Relaxed surfaces of C3Zr4Hg2 (P-3m1)

Miller indices refer to the conventional cell with roughly a = 3.3 Å, c = 15.2 Å. A slab's termination, or an adsorbate's site, needn't be the most stable one. Unless it was free, the lattice is the bulk crystal's, which may come from another functional.

A (0001) slab (3 C, 2 Hg and 4 Zr atoms), relaxed in r2SCAN:
9
Lattice="3.3622 0 0 -1.6811 2.9118 0 0 0 27.5947" pbc="T T F"
Hg 0 1.941 7.554
Zr 0 0 9.885
C 1.681 0.971 11.007
Zr 0 1.941 12.496
C 0 0 13.797
Zr 1.681 0.971 15.099
C 0 1.941 16.588
Zr 0 0 17.71
Hg 1.681 0.971 20.04

A (10-13) slab (15 C, 10 Hg and 20 Zr atoms), relaxed in r2SCAN:
45
Lattice="3.3622 0 0 1.6811 17.3314 0 0 0 26.1382" pbc="T T F"
Hg 1.681 5.956 7.483
Zr 3.362 3.344 7.669
C 1.681 1.96 7.847
Hg 3.362 8.542 8.033
Zr 3.362 0.191 8.138
C 3.362 15.942 8.148
C 3.362 12.601 8.353
Zr 1.681 14.36 8.374
Zr 1.681 11.175 8.501
Zr 1.681 2 10.173
Hg 3.362 4.589 10.32
C 3.362 0.476 10.393
Zr 3.362 16.092 10.524
Hg 1.681 7.073 10.561
C 1.681 14.439 10.605
C 1.681 11.06 10.741
Zr 3.362 12.841 10.751
Zr 3.362 9.59 10.976
Zr 3.362 0.486 12.669
C 3.362 16.315 12.913
Hg 1.681 3.011 12.992
Zr 1.681 14.562 12.951
Hg 3.362 5.515 13.146
C 3.362 12.929 13.069
C 3.362 9.542 13.225
Zr 1.681 11.295 13.187
Zr 1.681 8.04 13.469
Zr 3.362 16.267 15.162
Zr 3.362 13.016 15.387
C 1.681 14.797 15.397
C 1.681 11.418 15.533
Hg 3.362 1.453 15.578
Zr 3.362 9.765 15.614
C 1.681 8.05 15.745
Hg 1.681 3.937 15.818
Zr 3.362 6.525 15.965
Zr 1.681 14.682 17.637
Zr 1.681 11.497 17.764
C 3.362 13.256 17.785
Zr 1.681 8.335 18
C 3.362 9.915 17.99
Hg 3.362 17.315 18.105
C 3.362 6.566 18.291
Zr 1.681 5.182 18.469
Hg 3.362 2.57 18.656

A (10-12) slab (12 C, 8 Hg and 16 Zr atoms), relaxed in r2SCAN:
36
Lattice="3.3622 0 0 0 16.0619 0 0 0 25.8109" pbc="T T F"
Hg 0 5.073 7.334
Zr 1.681 2.57 7.802
C 0 1.237 8.156
Zr 1.681 15.613 8.71
C 0 14.062 8.946
Zr 1.681 12.525 9.386
C 0 10.795 9.61
Hg 0 6.828 9.788
Zr 1.681 9.399 9.952
Hg 1.681 4.218 10.217
Zr 0 1.644 10.459
C 1.681 0.166 10.912
Zr 0 14.551 11.279
C 1.681 12.936 11.581
Zr 0 11.352 11.943
C 1.681 9.608 12.205
Zr 0 8.162 12.644
Hg 1.681 5.618 12.72
Hg 0 3.053 13.091
Zr 1.681 0.51 13.167
C 0 15.125 13.606
Zr 1.681 13.381 13.867
C 0 11.798 14.23
Zr 1.681 10.183 14.532
C 0 8.506 14.899
Zr 1.681 7.027 15.352
Hg 0 4.454 15.594
Zr 0 15.335 15.859
Hg 1.681 1.844 16.023
C 1.681 13.938 16.201
Zr 0 12.209 16.425
C 1.681 10.672 16.865
Zr 0 9.121 17.101
C 1.681 7.435 17.655
Zr 0 6.102 18.008
Hg 1.681 3.599 18.477

A (10-11) slab (12 C, 8 Hg and 16 Zr atoms), relaxed in r2SCAN with the first 16 atoms held:
36
Lattice="3.3622 0 0 1.6811 15.2495 0 0 0 28.293" pbc="T T F"
Zr 1.681 10.29 11.72
Zr 1.681 0.352 11.764
Hg 3.362 7.771 12.218
C 1.681 14.138 12.468
Hg 1.681 5.255 12.718
Zr 3.362 2.736 13.216
Zr 3.362 12.673 13.172
C 1.681 11.037 13.842
C 1.681 1.433 13.952
Zr 3.362 9.734 14.578
Zr 1.681 15.046 14.622
Hg 1.681 7.215 15.077
C 3.362 13.582 15.326
Hg 3.362 4.699 15.576
Zr 1.681 12.117 16.03
Zr 1.681 2.18 16.075
Zr 3.362 3.71 7.733
C 1.681 2.453 8.191
Zr 3.362 0.871 9.071
C 3.362 14.639 9.622
Hg 3.362 5.841 9.897
Zr 1.681 3.297 10.392
Zr 1.681 13.215 10.411
C 3.362 11.587 11.041
C 3.362 1.92 11.094
C 3.362 0.862 16.737
C 3.362 10.556 16.706
Zr 1.681 9.2 17.414
Zr 3.362 14.505 17.379
Hg 3.362 6.717 17.894
C 1.681 13.075 18.174
Hg 1.681 4.107 18.61
Zr 3.362 11.605 18.739
C 1.681 10.014 19.587
Zr 3.362 8.738 20.116
Hg 1.681 6.303 20.872

A (30-32) slab (33 C, 22 Hg and 44 Zr atoms), relaxed in r2SCAN with the first 55 atoms held:
99
Lattice="3.3622 0 0 0 45.2829 0 0 0 29.3924" pbc="T T F"
C 1.681 14.47 11.809
Zr 1.681 0.668 11.976
Hg 0 8.1 11.961
C 1.681 32.322 12.166
Zr 1.681 18.357 12.313
Zr 0 40.647 12.267
C 0 26.682 12.413
Hg 1.681 5.621 12.618
Zr 0 13.053 12.604
C 0 44.534 12.771
Zr 0 30.732 12.939
Hg 1.681 38.164 12.924
C 0 17.103 13.129
Zr 1.681 25.428 13.23
Zr 0 3.138 13.275
C 1.681 11.463 13.376
Hg 0 35.685 13.581
Zr 1.681 43.117 13.566
C 1.681 29.315 13.734
Zr 1.681 15.513 13.901
Hg 0 22.945 13.886
C 1.681 1.884 14.091
Zr 0 10.209 14.192
Zr 1.681 33.202 14.238
C 0 41.526 14.339
Hg 1.681 20.466 14.544
Zr 0 27.898 14.529
C 0 14.096 14.696
Hg 1.681 7.726 14.849
Zr 0 0.294 14.864
C 0 31.948 15.054
Zr 0 17.983 15.2
Zr 1.681 40.272 15.155
C 1.681 26.307 15.301
Hg 0 5.246 15.506
Zr 1.681 12.679 15.491
C 1.681 44.159 15.659
Zr 1.681 30.357 15.826
Hg 0 37.79 15.811
C 1.681 16.729 16.016
Zr 0 25.053 16.117
Zr 1.681 2.764 16.163
C 0 11.088 16.264
Hg 1.681 35.31 16.469
Zr 0 42.743 16.454
C 0 28.94 16.621
Zr 0 15.138 16.789
Hg 1.681 22.57 16.774
C 0 1.51 16.979
Zr 1.681 9.834 17.08
Zr 0 32.827 17.125
C 1.681 41.152 17.226
Hg 0 20.091 17.431
Zr 1.681 27.523 17.416
C 1.681 13.721 17.584
Zr 0 3.707 7.689
C 1.681 2.506 8.269
Zr 1.681 33.857 8.692
C 0 32.636 9.241
Zr 0 1 9.257
Zr 0 18.641 9.633
Hg 0 5.968 9.706
C 1.681 44.844 9.906
C 1.681 17.414 10.171
Zr 1.681 31.11 10.222
Zr 1.681 3.52 10.412
Hg 1.681 36.128 10.706
Zr 0 43.48 10.779
C 0 29.665 10.857
C 0 2.188 11.199
Zr 0 15.908 11.169
Zr 0 33.622 11.378
C 1.681 41.895 11.511
Hg 0 20.873 11.692
Zr 1.681 28.27 11.726
Hg 0 7.375 17.704
Zr 1.681 45.208 17.665
C 1.681 31.555 17.867
Zr 0 39.876 18.021
Zr 0 12.28 18.232
C 0 26.006 18.193
C 0 43.807 18.535
Hg 1.681 4.831 18.569
Zr 0 29.996 18.61
Hg 1.681 37.433 18.683
Zr 1.681 24.669 18.98
C 1.681 10.765 19.193
Zr 1.681 42.368 19.183
C 1.681 28.623 19.487
Hg 0 34.888 19.543
Hg 0 22.218 19.689
Zr 0 9.526 19.807
Zr 0 27.193 20.136
C 0 40.841 20.135
Hg 1.681 7.154 20.702
Zr 1.681 39.604 20.755
C 1.681 25.683 21.126
Zr 0 24.479 21.695
Hg 0 37.231 21.676

A (20-21) slab (24 C, 16 Hg and 32 Zr atoms), relaxed in r2SCAN with the first 42 atoms held:
72
Lattice="3.3622 0 0 1.6811 30.0792 0 0 0 30.1808" pbc="T T F"
Hg 3.362 8.255 11.824
Zr 1.681 18.518 11.847
Zr 1.681 0.827 12.077
Zr 3.362 13.226 12.308
Zr 1.681 25.614 12.537
Hg 1.681 5.798 12.56
C 3.362 17.291 12.703
C 1.681 29.515 12.917
C 1.681 11.661 13.131
Zr 3.362 3.337 13.296
Hg 3.362 23.154 13.273
Zr 1.681 15.726 13.526
Zr 3.362 28.125 13.757
Zr 3.362 10.434 13.986
Hg 1.681 20.697 14.009
C 1.681 2.11 14.152
C 3.362 14.335 14.366
C 1.681 26.559 14.58
Hg 1.681 7.973 14.722
Zr 3.362 18.236 14.745
Zr 3.362 0.545 14.975
Zr 1.681 12.944 15.206
Zr 3.362 25.332 15.435
Hg 3.362 5.516 15.458
C 1.681 17.009 15.601
C 3.362 29.234 15.815
C 3.362 11.379 16.029
Zr 1.681 3.056 16.194
Hg 1.681 22.872 16.171
Zr 3.362 15.444 16.424
Zr 1.681 27.843 16.655
Zr 1.681 10.152 16.885
Hg 3.362 20.415 16.908
C 3.362 1.828 17.05
C 1.681 14.053 17.264
C 3.362 26.278 17.478
Hg 3.362 7.691 17.62
Zr 1.681 17.954 17.643
Zr 1.681 0.263 17.873
Zr 3.362 12.662 18.104
Zr 1.681 25.05 18.334
Hg 1.681 5.234 18.357
Zr 3.362 3.727 7.698
C 1.681 2.544 8.312
Zr 3.362 18.703 9.163
Zr 3.362 1.073 9.35
Hg 3.362 6.046 9.633
C 1.681 17.493 9.742
C 3.362 29.733 10.044
Zr 1.681 3.629 10.425
Zr 3.362 16.017 10.778
Zr 1.681 28.399 10.958
Hg 3.362 21.017 11.145
C 3.362 2.321 11.255
C 1.681 14.58 11.446
C 3.362 26.839 11.743
C 3.362 16.705 18.424
C 1.681 28.982 18.735
C 1.681 11.169 18.926
Hg 3.362 22.62 19.042
Zr 1.681 15.172 19.22
Zr 3.362 27.545 19.412
Zr 3.362 9.857 19.756
Hg 1.681 20.105 19.973
C 3.362 13.828 20.138
C 1.681 26.064 20.414
Hg 1.681 7.441 20.55
Zr 1.681 12.418 20.83
Zr 3.362 24.84 21.067
C 3.362 10.94 21.869
Hg 1.681 22.489 22.04
Zr 1.681 9.758 22.481

A (10-10) slab (12 C, 8 Hg and 16 Zr atoms), relaxed in r2SCAN with the first 18 atoms held:
36
Lattice="3.3622 0 0 0 14.9689 0 0 0 29.559" pbc="T T F"
Zr 1.681 1.303 12.353
Hg 1.681 6.297 12.353
C 1.681 12.188 12.353
C 0 0 13.324
Zr 0 3.92 13.324
Zr 0 11.049 13.324
C 1.681 2.781 14.294
Hg 1.681 8.672 14.294
Zr 1.681 13.666 14.294
Zr 0 1.303 15.265
Hg 0 6.297 15.265
C 0 12.188 15.265
C 1.681 0 16.235
Zr 1.681 3.92 16.235
Zr 1.681 11.049 16.235
C 0 2.781 17.206
Hg 0 8.672 17.206
Zr 0 13.666 17.206
Zr 0 3.772 7.704
C 1.681 2.663 8.436
Hg 0 6.267 9.364
Zr 0 1.288 9.614
Zr 1.681 3.941 10.436
C 1.681 14.924 10.434
Hg 0 8.762 11.086
C 0 2.714 11.387
Zr 0 13.659 11.473
Zr 1.681 1.31 18.086
C 1.681 12.255 18.172
Hg 1.681 6.207 18.473
C 0 0.045 19.125
Zr 0 11.028 19.123
Zr 1.681 13.681 19.945
Hg 1.681 8.702 20.195
C 0 12.306 21.123
Zr 1.681 11.197 21.855

A (01-11) slab (12 C, 8 Hg and 16 Zr atoms), relaxed in r2SCAN with the first 22 atoms held:
36
Lattice="3.3622 0 0 -1.6811 15.2495 0 0 0 30.7879" pbc="T T F"
Hg 1.681 7.108 11.81
Zr 1.681 14.712 12.308
Zr 1.681 2.206 12.763
Zr 0 4.959 13.216
Hg 1.681 9.809 13.262
C 0 13.446 13.543
C 0 1.112 13.965
C 1.681 4.027 14.387
Hg 0 7.664 14.668
Zr 1.681 12.514 14.713
Zr 1.681 0.018 15.166
Zr 0 2.762 15.622
Zr 1.681 5.515 16.075
Hg 0 10.365 16.12
C 1.681 14.002 16.401
C 1.681 1.668 16.823
C 0 4.583 17.245
Hg 1.681 8.22 17.526
Zr 0 13.07 17.571
Zr 0 0.574 18.025
Zr 1.681 3.318 18.48
Hg 1.681 10.921 18.978
Zr 0 3.751 7.723
C 1.681 2.794 8.652
Hg 0 6.492 9.052
Zr 0 1.686 10.056
Zr 1.681 4.421 10.375
C 1.681 0.505 11.106
C 0 3.411 11.551
C 0 14.618 19.237
C 0 2.274 19.682
Zr 1.681 13.609 20.413
Zr 1.681 1.094 20.732
Hg 0 11.538 21.736
C 1.681 15.235 22.136
Zr 0 14.279 23.065

A (30-31) slab (33 C, 22 Hg and 44 Zr atoms), relaxed in r2SCAN with the first 59 atoms held:
99
Lattice="3.3622 0 0 1.6811 45.0011 0 0 0 29.9898" pbc="T T F"
C 3.362 41.912 11.909
Zr 3.362 13.386 12.005
C 1.681 29.687 12.089
Zr 1.681 0.986 12.174
C 3.362 17.462 12.269
Zr 1.681 33.598 12.343
Hg 1.681 5.97 12.497
Hg 3.362 23.34 12.65
Zr 1.681 40.713 12.804
C 1.681 11.848 12.878
Zr 3.362 28.324 12.973
Zr 1.681 15.924 13.142
C 1.681 44.624 13.058
C 3.362 32.399 13.238
Zr 3.362 3.535 13.311
Hg 1.681 20.908 13.465
Hg 3.362 38.277 13.619
Zr 3.362 10.649 13.773
C 1.681 26.786 13.846
Zr 3.362 43.261 13.942
C 3.362 14.561 14.026
Zr 1.681 30.861 14.111
C 1.681 2.336 14.206
Zr 3.362 18.472 14.28
Hg 1.681 35.845 14.434
Hg 1.681 8.214 14.587
Zr 3.362 25.587 14.741
C 1.681 41.723 14.815
Zr 1.681 13.198 14.911
C 3.362 29.498 14.995
Zr 3.362 0.798 15.079
C 1.681 17.273 15.175
Zr 3.362 33.41 15.249
Hg 3.362 5.782 15.402
Hg 1.681 23.151 15.556
Zr 3.362 40.525 15.71
C 3.362 11.66 15.783
Zr 1.681 28.135 15.879
Zr 3.362 15.735 16.048
C 3.362 44.436 15.963
C 1.681 32.211 16.143
Zr 1.681 3.346 16.217
Hg 3.362 20.719 16.371
Hg 1.681 38.089 16.525
Zr 1.681 10.461 16.678
C 3.362 26.597 16.752
Zr 1.681 43.073 16.848
C 1.681 14.372 16.932
Zr 3.362 30.673 17.016
C 3.362 2.147 17.112
Zr 1.681 18.284 17.186
Hg 3.362 35.657 17.339
Hg 3.362 8.025 17.493
Zr 1.681 25.399 17.647
C 3.362 41.535 17.721
Zr 3.362 13.009 17.816
C 1.681 29.31 17.901
Zr 1.681 0.609 17.985
C 3.362 17.085 18.081
Zr 3.362 3.751 7.693
C 1.681 2.597 8.354
Zr 3.362 18.735 8.662
C 1.681 17.573 9.319
Zr 3.362 1.151 9.44
Hg 3.362 6.133 9.511
Zr 3.362 33.709 9.651
C 3.362 44.765 10.171
C 1.681 32.518 10.266
Zr 1.681 3.742 10.433
Zr 3.362 16.141 10.399
Hg 3.362 21.117 10.52
C 1.681 14.719 11.111
Zr 1.681 43.443 11.125
C 3.362 2.457 11.302
Hg 3.362 8.512 11.389
Zr 1.681 18.716 11.395
Zr 3.362 31.08 11.358
Hg 3.362 36.071 11.558
Hg 3.362 22.986 18.431
Hg 1.681 5.484 18.601
Zr 3.362 27.914 18.64
Zr 1.681 40.28 18.594
C 1.681 11.539 18.688
Zr 1.681 15.56 18.865
C 1.681 44.277 18.878
Hg 1.681 20.503 19.457
Hg 3.362 37.875 19.469
Zr 3.362 10.253 19.557
Zr 3.362 42.856 19.591
C 1.681 26.465 19.696
C 3.362 14.231 19.817
Zr 3.362 25.267 20.388
Hg 1.681 7.862 20.48
Zr 1.681 12.846 20.55
C 1.681 41.426 20.672
Zr 3.362 40.258 21.322
Hg 1.681 22.96 21.437
C 3.362 11.399 21.636
Zr 1.681 10.246 22.296
